Relaxed structures from a DFT study of OH adsorbed on bare anatase TiO2(101)

They can include metastable forms and reference structures, such as a clean host or a free molecule. Learned potentials proposed many of the starting structures, and made any amorphous part.

A slab (HO97Ti48, net moment 1 μB), relaxed in r2SCAN+rVV10 with the first 36 atoms held:
146
Lattice="11.3252 0 0 0 10.2475 0 0 0 30" pbc="T T F"
O 3.773 1.525 5
O 7.548 1.525 5
O 11.323 1.525 5
O 1.885 6.649 5
O 5.661 6.649 5
O 9.436 6.649 5
O 1.886 3.627 5.66
O 5.661 3.627 5.66
O 9.436 3.627 5.66
O 3.773 8.751 5.66
O 7.548 8.751 5.66
O 11.323 8.751 5.66
Ti 3.774 3.12 5.878
Ti 7.549 3.12 5.878
Ti 11.324 3.12 5.878
Ti 1.886 8.243 5.878
Ti 5.661 8.243 5.878
Ti 9.436 8.243 5.878
Ti 3.773 0.345 6.408
Ti 7.548 0.345 6.408
Ti 11.323 0.345 6.408
O 3.773 5.083 6.402
O 7.548 5.083 6.402
O 11.323 5.083 6.402
Ti 1.885 5.469 6.408
Ti 5.66 5.469 6.408
Ti 9.435 5.469 6.408
O 1.886 10.207 6.402
O 5.661 10.207 6.402
O 9.436 10.207 6.402
O 3.773 2.171 7.378
O 7.549 2.171 7.378
O 11.324 2.171 7.378
O 1.886 7.295 7.378
O 5.661 7.295 7.378
O 9.436 7.295 7.378
O 7.548 10.165 8.449
O 1.886 5.037 8.457
O 5.66 5.04 8.451
O 9.437 5.04 8.451
O 3.773 10.165 8.451
O 11.323 10.165 8.451
Ti 0 1.67 9.321
Ti 3.773 1.671 9.321
Ti 7.548 1.671 9.32
Ti 1.885 6.783 9.319
Ti 5.659 6.794 9.322
Ti 9.436 6.794 9.321
O 1.886 2.07 9.372
O 5.661 2.071 9.37
O 9.436 2.071 9.37
O 3.772 7.191 9.371
O 7.547 7.193 9.369
O 11.323 7.191 9.371
O 3.774 3.564 9.948
O 7.548 3.565 9.946
O 11.324 3.564 9.948
O 1.885 8.689 9.939
O 5.66 8.688 9.94
O 9.435 8.688 9.94
Ti 1.886 3.946 10.011
Ti 5.661 3.952 9.99
Ti 9.437 3.951 9.99
Ti 0.001 9.074 9.988
Ti 3.769 9.074 9.987
Ti 7.548 9.074 9.986
O 0.002 0.61 10.845
O 3.77 0.61 10.845
O 7.549 0.608 10.842
O 1.883 5.73 10.848
O 5.66 5.733 10.845
O 9.433 5.733 10.844
O 1.888 3.52 11.98
O 5.658 3.528 11.961
O 9.441 3.527 11.96
O 3.771 8.653 11.954
O 7.547 8.651 11.956
O 11.323 8.653 11.955
Ti 0.001 0.191 12.811
Ti 3.772 0.192 12.811
Ti 7.549 0.189 12.808
Ti 1.881 5.294 12.812
Ti 5.656 5.313 12.814
Ti 9.433 5.312 12.812
O 1.887 0.575 12.873
O 5.661 0.578 12.855
O 9.436 0.575 12.857
O 3.77 5.697 12.859
O 7.545 5.696 12.861
O 11.32 5.695 12.861
O 7.55 2.069 13.427
O 1.882 7.193 13.429
O 5.658 7.191 13.434
O 9.432 7.191 13.433
O 3.776 2.063 13.458
O 11.324 2.064 13.453
Ti 1.888 2.458 13.546
Ti 5.663 2.469 13.481
Ti 9.437 2.468 13.482
Ti 0 7.592 13.475
Ti 3.765 7.59 13.471
Ti 7.545 7.593 13.477
O 3.779 9.345 14.345
O 7.542 9.346 14.347
O 11.318 9.345 14.345
O 1.883 4.234 14.36
O 5.652 4.224 14.355
O 9.427 4.223 14.351
O 5.699 1.976 15.431
O 9.424 1.972 15.43
O 3.763 7.102 15.423
O 7.544 7.096 15.43
O 11.321 7.1 15.426
O 1.89 1.986 15.478
Ti 1.875 3.793 16.39
Ti 5.652 3.81 16.393
Ti 9.433 3.808 16.39
O 3.77 4.191 16.401
O 7.542 4.195 16.392
O 11.311 4.203 16.378
Ti 0 8.921 16.381
Ti 3.76 8.919 16.373
Ti 7.549 8.914 16.387
O 1.881 9.338 16.375
O 5.658 9.326 16.393
O 9.43 9.316 16.378
Ti 5.709 1.034 16.927
Ti 9.426 1.03 16.931
Ti 7.544 6.146 16.93
Ti 3.76 6.15 16.924
Ti 11.322 6.151 16.926
O 3.795 0.564 17.108
Ti 1.824 1.022 17.055
O 1.88 5.659 17.146
O 7.557 0.515 17.173
O 11.298 0.52 17.173
O 5.654 5.647 17.152
O 9.429 5.647 17.155
O 5.655 2.627 17.81
O 9.433 2.63 17.802
O 1.832 2.69 17.834
O 7.544 7.749 17.802
O 3.772 7.756 17.787
O 11.319 7.756 17.794
O 2.53 0.285 18.887
H 2.919 1.047 19.35

A slab (HO97Ti48, net moment 1 μB), relaxed in r2SCAN+rVV10 with the first 36 atoms held:
146
Lattice="11.3252 0 0 0 10.2475 0 0 0 30" pbc="T T F"
O 3.773 1.525 5
O 7.548 1.525 5
O 11.323 1.525 5
O 1.885 6.649 5
O 5.661 6.649 5
O 9.436 6.649 5
O 1.886 3.627 5.66
O 5.661 3.627 5.66
O 9.436 3.627 5.66
O 3.773 8.751 5.66
O 7.548 8.751 5.66
O 11.323 8.751 5.66
Ti 3.774 3.12 5.878
Ti 7.549 3.12 5.878
Ti 11.324 3.12 5.878
Ti 1.886 8.243 5.878
Ti 5.661 8.243 5.878
Ti 9.436 8.243 5.878
Ti 3.773 0.345 6.408
Ti 7.548 0.345 6.408
Ti 11.323 0.345 6.408
O 3.773 5.083 6.402
O 7.548 5.083 6.402
O 11.323 5.083 6.402
Ti 1.885 5.469 6.408
Ti 5.66 5.469 6.408
Ti 9.435 5.469 6.408
O 1.886 10.207 6.402
O 5.661 10.207 6.402
O 9.436 10.207 6.402
O 3.773 2.171 7.378
O 7.549 2.171 7.378
O 11.324 2.171 7.378
O 1.886 7.295 7.378
O 5.661 7.295 7.378
O 9.436 7.295 7.378
O 1.886 5.041 8.449
O 5.661 5.042 8.45
O 9.436 5.042 8.45
O 3.774 10.163 8.451
O 7.548 10.16 8.457
O 11.322 10.163 8.451
Ti 3.775 1.671 9.322
Ti 7.55 1.658 9.319
Ti 11.323 1.67 9.321
Ti 1.885 6.795 9.321
Ti 5.661 6.794 9.322
Ti 9.435 6.794 9.321
O 1.886 2.069 9.37
O 5.662 2.067 9.371
O 9.436 2.067 9.371
O 3.773 7.194 9.37
O 7.548 7.193 9.372
O 11.323 7.194 9.37
O 3.774 3.565 9.94
O 7.549 3.565 9.938
O 11.323 3.565 9.94
O 1.885 8.688 9.946
O 5.66 8.688 9.948
O 9.435 8.687 9.948
Ti 1.886 3.95 9.986
Ti 5.665 3.95 9.987
Ti 9.433 3.95 9.988
Ti 3.773 9.076 9.99
Ti 7.548 9.069 10.012
Ti 11.322 9.075 9.99
O 0.001 0.609 10.844
O 3.774 0.609 10.845
O 7.551 0.606 10.848
O 1.885 5.731 10.842
O 5.664 5.734 10.845
O 9.432 5.733 10.845
O 1.887 3.527 11.956
O 5.663 3.529 11.954
O 9.436 3.529 11.955
O 7.546 8.643 11.981
O 3.775 8.652 11.961
O 11.318 8.651 11.96
Ti 0 0.188 12.812
Ti 3.777 0.189 12.814
Ti 7.552 0.169 12.812
Ti 1.884 5.312 12.808
Ti 5.661 5.315 12.81
Ti 9.432 5.314 12.811
O 1.889 0.572 12.861
O 5.664 0.572 12.859
O 9.438 0.571 12.861
O 3.772 5.701 12.855
O 7.546 5.699 12.873
O 11.322 5.699 12.857
O 0.001 2.067 13.432
O 3.776 2.067 13.433
O 7.551 2.069 13.429
O 1.884 7.193 13.428
Ti 1.888 2.469 13.477
Ti 5.669 2.466 13.47
Ti 9.434 2.467 13.474
O 5.657 7.187 13.458
O 9.435 7.188 13.454
Ti 3.77 7.593 13.481
Ti 7.545 7.58 13.548
Ti 11.322 7.592 13.482
O 1.891 4.222 14.347
O 5.655 4.22 14.345
O 9.441 4.221 14.345
O 0.006 9.346 14.351
O 3.782 9.348 14.355
O 7.551 9.357 14.361
O 1.889 1.972 15.43
O 5.67 1.977 15.423
O 9.438 1.976 15.425
O 0.01 7.096 15.43
O 3.734 7.099 15.431
O 7.542 7.109 15.479
Ti 1.884 3.789 16.386
Ti 5.673 3.794 16.372
Ti 9.434 3.797 16.38
O 0.003 4.191 16.377
O 3.776 4.201 16.393
O 7.552 4.214 16.376
Ti 0.001 8.931 16.39
Ti 3.781 8.933 16.393
Ti 7.558 8.917 16.391
O 1.891 9.318 16.392
O 5.663 9.314 16.403
O 9.447 9.328 16.378
Ti 1.889 1.022 16.93
Ti 5.673 1.025 16.924
Ti 9.436 1.027 16.926
Ti 0.008 6.153 16.931
Ti 3.723 6.157 16.927
O 7.554 0.536 17.146
O 5.639 5.689 17.106
Ti 7.611 6.145 17.058
O 0.004 0.523 17.155
O 3.779 0.523 17.152
O 1.876 5.638 17.174
O 9.462 5.643 17.173
O 1.889 2.625 17.802
O 5.662 2.631 17.786
O 9.439 2.633 17.794
O 3.776 7.75 17.81
O 0.001 7.754 17.802
O 7.606 7.813 17.835
O 6.898 5.399 18.88
H 6.511 6.158 19.348

A slab (HO97Ti48, net moment 1 μB), relaxed in r2SCAN+rVV10 with the first 36 atoms held:
146
Lattice="11.3252 0 0 0 10.2475 0 0 0 30" pbc="T T F"
O 3.773 1.525 5
O 7.548 1.525 5
O 11.323 1.525 5
O 1.885 6.649 5
O 5.661 6.649 5
O 9.436 6.649 5
O 1.886 3.627 5.66
O 5.661 3.627 5.66
O 9.436 3.627 5.66
O 3.773 8.751 5.66
O 7.548 8.751 5.66
O 11.323 8.751 5.66
Ti 3.774 3.12 5.878
Ti 7.549 3.12 5.878
Ti 11.324 3.12 5.878
Ti 1.886 8.243 5.878
Ti 5.661 8.243 5.878
Ti 9.436 8.243 5.878
Ti 3.773 0.345 6.408
Ti 7.548 0.345 6.408
Ti 11.323 0.345 6.408
O 3.773 5.083 6.402
O 7.548 5.083 6.402
O 11.323 5.083 6.402
Ti 1.885 5.469 6.408
Ti 5.66 5.469 6.408
Ti 9.435 5.469 6.408
O 1.886 10.207 6.402
O 5.661 10.207 6.402
O 9.436 10.207 6.402
O 3.773 2.171 7.378
O 7.549 2.171 7.378
O 11.324 2.171 7.378
O 1.886 7.295 7.378
O 5.661 7.295 7.378
O 9.436 7.295 7.378
O 1.887 5.045 8.448
O 5.661 5.042 8.448
O 9.434 5.045 8.449
O 3.773 10.161 8.453
O 7.55 10.161 8.455
O 11.323 10.158 8.467
Ti 11.319 1.635 9.314
Ti 3.775 1.67 9.321
Ti 7.551 1.669 9.322
Ti 1.883 6.806 9.307
Ti 5.663 6.797 9.319
Ti 9.438 6.797 9.32
O 1.885 2.066 9.368
O 5.661 2.068 9.369
O 9.436 2.064 9.372
O 0 7.196 9.377
O 3.772 7.195 9.371
O 7.549 7.195 9.373
O 3.772 3.563 9.937
O 7.549 3.564 9.937
O 11.323 3.568 9.927
Ti 1.875 3.934 9.973
Ti 5.662 3.949 9.984
Ti 9.444 3.946 9.984
O 1.887 8.687 9.954
O 5.661 8.689 9.95
O 9.435 8.687 9.957
Ti 3.774 9.077 9.996
Ti 7.55 9.077 9.998
Ti 11.322 9.061 10.063
O 3.772 0.61 10.846
O 7.544 0.609 10.847
O 1.877 5.737 10.84
O 5.659 5.735 10.84
O 9.445 5.736 10.843
O 11.324 0.615 10.857
O 1.878 3.533 11.947
O 9.444 3.534 11.946
O 5.661 3.535 11.953
O 0 8.654 12.001
O 3.775 8.655 11.97
O 7.552 8.654 11.973
Ti 1.879 5.36 12.747
Ti 11.311 0.141 12.819
Ti 3.782 0.194 12.817
Ti 7.55 0.192 12.82
Ti 5.662 5.325 12.802
Ti 9.436 5.328 12.8
O 1.883 0.578 12.866
O 5.66 0.575 12.863
O 9.433 0.576 12.861
O 0.001 5.7 12.9
O 3.772 5.717 12.851
O 7.546 5.715 12.852
O 3.774 2.072 13.423
O 7.545 2.073 13.425
O 11.324 2.08 13.445
Ti 1.873 2.446 13.443
O 5.662 7.199 13.447
Ti 5.662 2.479 13.475
Ti 9.443 2.474 13.466
O 1.889 7.195 13.459
O 9.435 7.192 13.467
Ti 3.777 7.602 13.496
Ti 7.551 7.6 13.502
Ti 11.32 7.561 13.672
O 1.915 4.239 14.323
O 5.655 4.233 14.339
O 9.4 4.229 14.328
O 3.77 9.362 14.362
O 7.54 9.358 14.366
O 11.308 9.382 14.384
O 1.917 2.013 15.441
O 5.654 1.989 15.431
O 9.419 1.99 15.416
O 3.801 7.124 15.447
O 0.008 7.149 15.522
O 7.546 7.112 15.455
Ti 1.83 3.956 16.202
O 11.31 4.255 16.258
Ti 5.646 3.822 16.378
Ti 9.426 3.837 16.354
O 3.769 4.217 16.371
O 7.54 4.225 16.361
Ti 11.289 8.886 16.415
Ti 3.782 8.95 16.404
Ti 7.548 8.95 16.409
O 5.645 9.344 16.415
O 9.421 9.341 16.415
O 1.876 9.379 16.388
Ti 1.86 0.994 16.881
Ti 5.657 1.057 16.939
Ti 9.438 1.062 16.924
Ti 3.794 6.172 16.947
Ti 7.534 6.169 16.96
O 1.909 5.673 17.104
O 3.747 0.567 17.169
O 7.54 0.556 17.153
O 11.32 0.575 17.151
O 9.402 5.644 17.232
O 5.658 5.657 17.183
Ti 11.282 6.104 17.324
O 1.756 2.716 17.84
O 5.653 2.659 17.802
O 9.467 2.673 17.778
O 3.756 7.781 17.813
O 7.53 7.78 17.82
O 11.281 7.851 17.891
H 1.148 3.074 18.507
O 0.317 5.149 18.88
